Relaxed structures from a DFT study of cyclo[CCHCHCHCHCH] adsorbed on Si-terminated C49-TiSi2(021) (axes a < c < b)

They can include metastable forms and reference structures, such as a clean host or a free molecule. Learned potentials proposed many of the starting structures, and made any amorphous part.

A slab (C6H5Si60Ti30), relaxed in rev-vdW-DF2 with the first 50 atoms held:
101
Lattice="11.7086 0 0 -1.6479 11.592 0 0 0 27.5" pbc="T T F"
Si 1.822 2.099 6
Si 10.859 4.418 6
Si 8.188 6.736 6
Si 5.517 9.055 6
Si 2.845 11.373 6
Si 8.806 2.053 6.371
Si 6.135 4.371 6.371
Si 3.464 6.689 6.371
Si 0.793 9.008 6.371
Si 9.83 11.326 6.371
Ti 7.108 0.096 7.026
Ti 4.437 2.414 7.026
Ti 1.766 4.732 7.026
Ti -0.906 7.051 7.026
Ti 8.132 9.369 7.026
Ti 11.299 2.226 7.299
Ti 8.627 4.544 7.299
Ti 5.956 6.863 7.299
Ti 3.285 9.181 7.299
Ti 0.614 11.499 7.299
Si 9.6 0.269 7.954
Si 6.929 2.587 7.954
Si 4.258 4.906 7.954
Si 1.586 7.224 7.954
Si -1.085 9.543 7.954
Si 4.876 0.222 8.325
Si 2.205 2.541 8.325
Si -0.466 4.859 8.325
Si 8.571 7.177 8.325
Si 5.9 9.496 8.325
Si 0.732 0.844 9.162
Si 9.77 3.162 9.162
Si 7.098 5.481 9.162
Si 4.427 7.799 9.162
Si 1.756 10.117 9.162
Si 7.717 0.797 9.533
Si 5.045 3.115 9.533
Si 2.374 5.434 9.533
Si -0.297 7.752 9.533
Si 8.74 10.07 9.533
Ti 3.347 1.158 10.188
Ti 0.676 3.477 10.188
Ti 9.713 5.795 10.188
Ti 7.042 8.114 10.188
Ti 4.371 10.432 10.188
Ti 10.209 0.97 10.46
Ti 7.538 3.289 10.46
Ti 4.866 5.607 10.46
Ti 2.195 7.926 10.46
Ti -0.476 10.244 10.46
Si 5.846 1.337 11.13
Si 0.501 5.975 11.131
Si 9.534 8.295 11.127
Si 6.871 10.606 11.127
Si 3.179 3.663 11.155
Si 1.117 1.287 11.488
Si 10.177 3.634 11.506
Si 7.503 5.955 11.508
Si 4.84 8.266 11.508
Si 2.166 10.586 11.506
Si 8.706 1.938 12.32
Si 6.03 4.258 12.325
Si 3.366 6.57 12.326
Si 0.694 8.891 12.32
Si 9.727 11.207 12.333
Si 3.94 1.819 12.843
Si 1.245 4.157 12.846
Si 10.271 6.479 12.777
Si 7.616 8.774 12.803
Si 4.969 11.08 12.778
Ti 11.232 2.172 13.33
Ti 8.572 4.488 13.316
Ti 5.904 6.802 13.336
Ti 3.237 9.118 13.317
Ti 0.57 11.426 13.33
Ti 6.469 2.032 13.599
Ti 1.101 6.69 13.6
Ti 10.148 9.001 13.61
Ti 7.484 11.313 13.61
Ti 3.792 4.37 13.679
Si 4.831 0.045 14.319
Si 2.024 2.332 14.303
Si -0.636 4.791 14.321
Si 8.483 7.081 14.366
Si 5.817 9.394 14.366
Si 8.891 2.14 14.635
Si 6.252 4.463 14.633
Si 3.538 6.817 14.634
Si 0.868 9.104 14.636
Si 9.915 11.424 14.651
C 2.745 3.167 15.872
H 4.452 1.834 16.062
H 1.166 4.647 16.085
C 3.898 2.658 16.516
C 2.068 4.221 16.53
C 4.334 3.157 17.741
C 2.502 4.721 17.755
H 5.227 2.732 18.204
H 1.946 5.532 18.229
C 3.638 4.191 18.366
H 3.979 4.581 19.327

A slab (C6H5Si60Ti30), relaxed in rev-vdW-DF2 with the first 50 atoms held:
101
Lattice="11.7086 0 0 -1.6479 11.592 0 0 0 27.5" pbc="T T F"
Si 1.822 2.099 6
Si 10.859 4.418 6
Si 8.188 6.736 6
Si 5.517 9.055 6
Si 2.845 11.373 6
Si 8.806 2.053 6.371
Si 6.135 4.371 6.371
Si 3.464 6.689 6.371
Si 0.793 9.008 6.371
Si 9.83 11.326 6.371
Ti 7.108 0.096 7.026
Ti 4.437 2.414 7.026
Ti 1.766 4.732 7.026
Ti -0.906 7.051 7.026
Ti 8.132 9.369 7.026
Ti 11.299 2.226 7.299
Ti 8.627 4.544 7.299
Ti 5.956 6.863 7.299
Ti 3.285 9.181 7.299
Ti 0.614 11.499 7.299
Si 9.6 0.269 7.954
Si 6.929 2.587 7.954
Si 4.258 4.906 7.954
Si 1.586 7.224 7.954
Si -1.085 9.543 7.954
Si 4.876 0.222 8.325
Si 2.205 2.541 8.325
Si -0.466 4.859 8.325
Si 8.571 7.177 8.325
Si 5.9 9.496 8.325
Si 0.732 0.844 9.162
Si 9.77 3.162 9.162
Si 7.098 5.481 9.162
Si 4.427 7.799 9.162
Si 1.756 10.117 9.162
Si 7.717 0.797 9.533
Si 5.045 3.115 9.533
Si 2.374 5.434 9.533
Si -0.297 7.752 9.533
Si 8.74 10.07 9.533
Ti 3.347 1.158 10.188
Ti 0.676 3.477 10.188
Ti 9.713 5.795 10.188
Ti 7.042 8.114 10.188
Ti 4.371 10.432 10.188
Ti 10.209 0.97 10.46
Ti 7.538 3.289 10.46
Ti 4.866 5.607 10.46
Ti 2.195 7.926 10.46
Ti -0.476 10.244 10.46
Si 3.172 3.657 11.13
Si 0.496 5.977 11.127
Si 9.543 8.288 11.127
Si 6.869 10.611 11.13
Si 5.851 1.345 11.155
Si 1.139 1.316 11.506
Si 10.174 3.637 11.508
Si 7.512 5.948 11.508
Si 4.837 8.268 11.506
Si 2.14 10.56 11.488
Si 8.702 1.939 12.326
Si 6.038 4.252 12.326
Si 3.365 6.573 12.32
Si 0.69 8.889 12.333
Si 9.729 11.212 12.32
Si 3.917 1.839 12.845
Si 1.234 4.161 12.777
Si 10.287 6.456 12.803
Si 7.641 8.762 12.777
Si 4.964 11.092 12.844
Ti 11.243 2.17 13.316
Ti 8.575 4.484 13.336
Ti 5.908 6.799 13.316
Ti 3.241 9.108 13.33
Ti 0.547 11.446 13.33
Ti 3.772 4.372 13.6
Ti 1.111 6.683 13.61
Ti 10.155 8.995 13.61
Ti 7.492 11.305 13.6
Ti 6.464 2.051 13.679
Si 4.696 0.014 14.303
Si 2.036 2.472 14.32
Si 5.855 9.319 14.319
Si -0.554 4.763 14.366
Si 8.488 7.077 14.366
Si 8.922 2.144 14.634
Si 6.209 4.499 14.634
Si 3.539 6.786 14.636
Si 9.915 11.414 14.636
Si 0.879 9.106 14.651
C 5.417 0.843 15.874
H 3.848 2.335 16.075
H 5.464 11.088 16.076
C 6.56 0.324 16.526
C 4.744 1.904 16.526
C 6.992 0.818 17.755
C 5.174 2.399 17.755
H 7.877 0.385 18.225
H 4.622 3.216 18.224
C 6.3 1.859 18.375
H 6.637 2.246 19.338

A slab (C6H5Si60Ti30), relaxed in rev-vdW-DF2 with the first 50 atoms held:
101
Lattice="11.7086 0 0 -1.6479 11.592 0 0 0 27.5" pbc="T T F"
Si 1.822 2.099 6
Si 10.859 4.418 6
Si 8.188 6.736 6
Si 5.517 9.055 6
Si 2.845 11.373 6
Si 8.806 2.053 6.371
Si 6.135 4.371 6.371
Si 3.464 6.689 6.371
Si 0.793 9.008 6.371
Si 9.83 11.326 6.371
Ti 7.108 0.096 7.026
Ti 4.437 2.414 7.026
Ti 1.766 4.732 7.026
Ti -0.906 7.051 7.026
Ti 8.132 9.369 7.026
Ti 11.299 2.226 7.299
Ti 8.627 4.544 7.299
Ti 5.956 6.863 7.299
Ti 3.285 9.181 7.299
Ti 0.614 11.499 7.299
Si 9.6 0.269 7.954
Si 6.929 2.587 7.954
Si 4.258 4.906 7.954
Si 1.586 7.224 7.954
Si -1.085 9.543 7.954
Si 4.876 0.222 8.325
Si 2.205 2.541 8.325
Si -0.466 4.859 8.325
Si 8.571 7.177 8.325
Si 5.9 9.496 8.325
Si 0.732 0.844 9.162
Si 9.77 3.162 9.162
Si 7.098 5.481 9.162
Si 4.427 7.799 9.162
Si 1.756 10.117 9.162
Si 7.717 0.797 9.533
Si 5.045 3.115 9.533
Si 2.374 5.434 9.533
Si -0.297 7.752 9.533
Si 8.74 10.07 9.533
Ti 3.347 1.158 10.188
Ti 0.676 3.477 10.188
Ti 9.713 5.795 10.188
Ti 7.042 8.114 10.188
Ti 4.371 10.432 10.188
Ti 10.209 0.97 10.46
Ti 7.538 3.289 10.46
Ti 4.866 5.607 10.46
Ti 2.195 7.926 10.46
Ti -0.476 10.244 10.46
Si 5.835 1.344 11.145
Si 3.194 3.654 11.146
Si 0.489 5.988 11.124
Si 9.543 8.283 11.145
Si 6.866 10.61 11.135
Si 1.119 1.267 11.469
Si 10.142 3.616 11.47
Si 7.504 5.95 11.504
Si 4.841 8.273 11.522
Si 2.162 10.605 11.492
Si 8.676 1.927 12.311
Si 6.018 4.262 12.317
Si 0.703 8.905 12.313
Si 9.72 11.171 12.311
Si 3.39 6.589 12.371
Si 1.259 4.149 12.724
Si 7.63 8.784 12.813
Si 4.954 11.114 12.819
Si 3.938 1.843 12.876
Si 10.317 6.461 12.885
Ti 11.182 2.106 13.202
Ti 8.588 4.494 13.323
Ti 3.22 9.192 13.31
Ti 0.57 11.447 13.322
Ti 5.941 6.812 13.36
Ti 6.457 2.071 13.618
Ti 1.156 6.685 13.561
Ti 10.181 8.992 13.608
Ti 7.496 11.329 13.612
Ti 3.788 4.391 13.66
Si 1.868 2.317 14.216
Si -0.612 4.524 14.271
Si 4.801 0.124 14.372
Si 8.482 7.093 14.371
Si 5.855 9.437 14.387
Si 8.909 2.171 14.625
Si 6.288 4.484 14.615
Si 0.912 9.131 14.618
Si 9.946 11.435 14.623
Si 3.691 7.124 14.74
C 2.645 5.782 15.549
C 1.224 5.69 15.644
H 0.651 6.614 15.834
C 0.51 4.405 15.914
C 1.421 3.153 15.958
C 3.415 4.645 16.023
C 2.837 3.419 16.263
H 4.438 4.826 16.349
H 0.992 2.359 16.583
H 3.437 2.613 16.699
H -0.136 4.443 16.807
